Relaxed structures from a DFT study of CF2 adsorbed on bare Pt(111)

They can include metastable forms and reference structures, such as a clean host or a free molecule. Learned potentials proposed many of the starting structures, and made any amorphous part.

A slab (CF2Pt64), relaxed in rev-vdW-DF2 with the first 32 atoms held:
67
Lattice="11.1835 0 0 -5.5917 9.6852 0 0 0 24.1752" pbc="T T F"
Pt 0 1.615 5.037
Pt 2.796 1.615 5.037
Pt 5.591 1.615 5.037
Pt 8.388 1.615 5.037
Pt -1.398 4.035 5.037
Pt 1.398 4.035 5.037
Pt 4.193 4.035 5.037
Pt 6.99 4.035 5.037
Pt -2.796 6.457 5.037
Pt 0 6.457 5.037
Pt 2.796 6.457 5.037
Pt 5.592 6.457 5.037
Pt -4.193 8.878 5.037
Pt -1.398 8.878 5.037
Pt 1.398 8.878 5.037
Pt 4.193 8.878 5.037
Pt 1.398 0.807 7.319
Pt 4.193 0.807 7.319
Pt 6.99 0.807 7.319
Pt 9.786 0.807 7.319
Pt 0 3.228 7.319
Pt 2.796 3.228 7.319
Pt 5.592 3.228 7.319
Pt 8.388 3.228 7.319
Pt -1.398 5.65 7.319
Pt 1.398 5.65 7.319
Pt 4.193 5.65 7.319
Pt 6.99 5.65 7.319
Pt -2.796 8.07 7.319
Pt 0 8.07 7.319
Pt 2.796 8.07 7.319
Pt 5.592 8.07 7.319
Pt 5.585 0.007 9.565
Pt 8.395 0.007 9.565
Pt -1.39 2.428 9.573
Pt 1.398 2.414 9.554
Pt 4.186 2.428 9.573
Pt 6.99 2.429 9.577
Pt -2.794 4.849 9.578
Pt 5.59 4.849 9.578
Pt 0 4.862 9.599
Pt 2.796 4.862 9.599
Pt -1.359 7.248 9.628
Pt 4.155 7.248 9.629
Pt 1.398 7.26 9.605
Pt 6.99 7.254 9.583
Pt -2.794 9.667 9.571
Pt 5.59 9.667 9.571
Pt 1.398 3.956 11.815
Pt 1.398 8.966 11.821
Pt -0.003 1.599 11.867
Pt 2.8 1.599 11.867
Pt 5.587 1.639 11.87
Pt 8.393 1.639 11.87
Pt -1.401 4.034 11.873
Pt 4.197 4.034 11.873
Pt 6.99 4.059 11.874
Pt -2.773 6.462 11.884
Pt 5.569 6.461 11.884
Pt -4.194 8.866 11.874
Pt -1.406 8.893 11.877
Pt 4.202 8.893 11.877
Pt 0.021 6.48 12.073
Pt 2.775 6.479 12.073
C 1.398 6.444 13.583
F 1.398 5.361 14.393
F 1.398 7.502 14.422

A slab (CF2Pt64), relaxed in vdW-DF2 with the first 32 atoms held:
67
Lattice="11.6431 0 0 -5.8215 10.0832 0 0 0 25.1688" pbc="T T F"
Pt 0 1.681 5.244
Pt 2.911 1.681 5.244
Pt 5.821 1.681 5.244
Pt 8.732 1.681 5.244
Pt -1.456 4.201 5.244
Pt 1.456 4.201 5.244
Pt 4.366 4.201 5.244
Pt 7.277 4.201 5.244
Pt -2.911 6.722 5.244
Pt 0 6.722 5.244
Pt 2.911 6.722 5.244
Pt 5.821 6.722 5.244
Pt -4.366 9.243 5.244
Pt -1.456 9.243 5.244
Pt 1.456 9.243 5.244
Pt 4.366 9.243 5.244
Pt 1.456 0.84 7.62
Pt 4.366 0.84 7.62
Pt 7.277 0.84 7.62
Pt 10.188 0.84 7.62
Pt 0 3.361 7.62
Pt 2.911 3.361 7.62
Pt 5.821 3.361 7.62
Pt 8.732 3.361 7.62
Pt -1.456 5.882 7.62
Pt 1.456 5.882 7.62
Pt 4.366 5.882 7.62
Pt 7.277 5.882 7.62
Pt -2.911 8.402 7.62
Pt 0 8.402 7.62
Pt 2.911 8.402 7.62
Pt 5.821 8.402 7.62
Pt 1.455 2.51 9.935
Pt 5.812 0.008 9.952
Pt 8.742 0.008 9.952
Pt -1.442 2.532 9.96
Pt 4.353 2.532 9.96
Pt 7.277 2.533 9.966
Pt -2.905 5.052 9.968
Pt 0.004 5.072 10.002
Pt 2.907 5.072 10.002
Pt 5.816 5.052 9.968
Pt -1.399 7.541 10.036
Pt 4.31 7.541 10.036
Pt 7.277 7.544 9.979
Pt 1.455 7.556 10.009
Pt -2.908 10.052 9.96
Pt 5.819 10.052 9.96
Pt 1.456 4.075 12.29
Pt 1.456 9.37 12.3
Pt -0.006 1.649 12.359
Pt 2.918 1.649 12.359
Pt 5.814 1.719 12.359
Pt 8.74 1.719 12.359
Pt -1.455 4.197 12.366
Pt 4.366 4.197 12.366
Pt 7.277 4.247 12.363
Pt -2.858 6.726 12.383
Pt 5.769 6.726 12.383
Pt -4.366 9.21 12.368
Pt -1.468 9.262 12.378
Pt 4.379 9.262 12.378
Pt 0.028 6.76 12.651
Pt 2.883 6.759 12.652
C 1.455 6.717 14.155
F 1.455 5.611 14.968
F 1.455 7.785 15.016

A slab (Pt64), relaxed in rev-vdW-DF2 with the first 32 atoms held:
64
Lattice="11.1835 0 0 -5.5917 9.6852 0 0 0 24.1752" pbc="T T F"
Pt 0 1.615 5.037
Pt 2.796 1.615 5.037
Pt 5.591 1.615 5.037
Pt 8.388 1.615 5.037
Pt -1.398 4.035 5.037
Pt 1.398 4.035 5.037
Pt 4.193 4.035 5.037
Pt 6.99 4.035 5.037
Pt -2.796 6.457 5.037
Pt 0 6.457 5.037
Pt 2.796 6.457 5.037
Pt 5.592 6.457 5.037
Pt -4.193 8.878 5.037
Pt -1.398 8.878 5.037
Pt 1.398 8.878 5.037
Pt 4.193 8.878 5.037
Pt 1.398 0.807 7.319
Pt 4.193 0.807 7.319
Pt 6.99 0.807 7.319
Pt 9.786 0.807 7.319
Pt 0 3.228 7.319
Pt 2.796 3.228 7.319
Pt 5.592 3.228 7.319
Pt 8.388 3.228 7.319
Pt -1.398 5.65 7.319
Pt 1.398 5.65 7.319
Pt 4.193 5.65 7.319
Pt 6.99 5.65 7.319
Pt -2.796 8.07 7.319
Pt 0 8.07 7.319
Pt 2.796 8.07 7.319
Pt 5.592 8.07 7.319
Pt 0 0 9.579
Pt 2.796 0 9.578
Pt 5.592 0 9.578
Pt 8.388 0 9.578
Pt -1.398 2.421 9.579
Pt 1.398 2.421 9.578
Pt 4.194 2.421 9.579
Pt 6.99 2.422 9.579
Pt -2.796 4.843 9.579
Pt 0 4.843 9.578
Pt 2.796 4.843 9.579
Pt 5.592 4.843 9.579
Pt -4.194 7.264 9.579
Pt -1.398 7.264 9.579
Pt 1.398 7.264 9.579
Pt 4.194 7.264 9.579
Pt 0 1.615 11.875
Pt 2.796 1.615 11.875
Pt 5.592 1.615 11.875
Pt 8.388 1.615 11.875
Pt -1.397 4.036 11.875
Pt 1.398 4.036 11.875
Pt 4.194 4.036 11.875
Pt 6.99 4.036 11.875
Pt -2.796 6.457 11.875
Pt 0 6.457 11.875
Pt 2.796 6.457 11.875
Pt 5.592 6.457 11.875
Pt -4.193 8.879 11.875
Pt -1.397 8.879 11.875
Pt 1.398 8.879 11.875
Pt 4.194 8.878 11.875

A slab (Pt64), relaxed in vdW-DF2 with the first 32 atoms held:
64
Lattice="11.6431 0 0 -5.8215 10.0832 0 0 0 25.1688" pbc="T T F"
Pt 0 1.681 5.244
Pt 2.911 1.681 5.244
Pt 5.821 1.681 5.244
Pt 8.732 1.681 5.244
Pt -1.456 4.201 5.244
Pt 1.456 4.201 5.244
Pt 4.366 4.201 5.244
Pt 7.277 4.201 5.244
Pt -2.911 6.722 5.244
Pt 0 6.722 5.244
Pt 2.911 6.722 5.244
Pt 5.821 6.722 5.244
Pt -4.366 9.243 5.244
Pt -1.456 9.243 5.244
Pt 1.456 9.243 5.244
Pt 4.366 9.243 5.244
Pt 1.456 0.84 7.62
Pt 4.366 0.84 7.62
Pt 7.277 0.84 7.62
Pt 10.188 0.84 7.62
Pt 0 3.361 7.62
Pt 2.911 3.361 7.62
Pt 5.821 3.361 7.62
Pt 8.732 3.361 7.62
Pt -1.456 5.882 7.62
Pt 1.456 5.882 7.62
Pt 4.366 5.882 7.62
Pt 7.277 5.882 7.62
Pt -2.911 8.402 7.62
Pt 0 8.402 7.62
Pt 2.911 8.402 7.62
Pt 5.821 8.402 7.62
Pt 0 0 9.971
Pt 2.911 0 9.971
Pt 5.822 0 9.971
Pt 8.732 0 9.971
Pt -1.455 2.521 9.971
Pt 1.456 2.521 9.971
Pt 4.366 2.521 9.971
Pt 7.277 2.521 9.971
Pt -2.911 5.041 9.971
Pt 0 5.041 9.971
Pt 2.911 5.041 9.971
Pt 5.822 5.041 9.971
Pt -4.366 7.562 9.971
Pt -1.455 7.562 9.971
Pt 1.455 7.562 9.971
Pt 4.366 7.562 9.972
Pt -0.001 1.681 12.369
Pt 2.909 1.681 12.369
Pt 5.82 1.681 12.369
Pt 8.731 1.681 12.369
Pt -1.457 4.202 12.369
Pt 1.454 4.202 12.369
Pt 4.365 4.202 12.369
Pt 7.276 4.202 12.369
Pt -2.912 6.723 12.369
Pt -0.001 6.723 12.369
Pt 2.909 6.723 12.369
Pt 5.82 6.723 12.369
Pt -4.368 9.244 12.369
Pt -1.457 9.244 12.369
Pt 1.454 9.244 12.369
Pt 4.365 9.244 12.369
